Relaxed crystal structures

Lu2Te3 (R-3c), relaxed in r2SCAN+rVV10:
{"group": "R-3c", "cell": {"a": 7.48, "c": 20.545}, "sites": [["Lu", "12c", 0, 0, 0.3419], ["Te", "18e", 0.3171, 0, 0.25]]}

LuAu3Te3 (R-3c), relaxed in r2SCAN+rVV10:
{"group": "R-3c", "cell": {"a": 7.923, "c": 20.72}, "sites": [["Lu", "6b", 0, 0, 0], ["Te", "18e", 0.3935, 0, 0.25], ["Au", "18e", 0.7901, 0, 0.25]]}

CaPb2Te3 (R-3c), relaxed in r2SCAN+rVV10:
{"group": "R-3c", "cell": {"a": 7.816, "c": 23.188}, "sites": [["Pb", "12c", 0, 0, 0.3321], ["Ca", "6b", 0, 0, 0], ["Te", "18e", 0.3418, 0, 0.25]]}

IrTe6F3 (R-3c), relaxed in r2SCAN+rVV10:
{"group": "R-3c", "cell": {"a": 13.868, "c": 9.525}, "sites": [["Ir", "6a", 0, 0, 0.25], ["Te", "36f", 0.9081, 0.815, 0.0969], ["F", "18e", 0.2418, 0, 0.25]]}
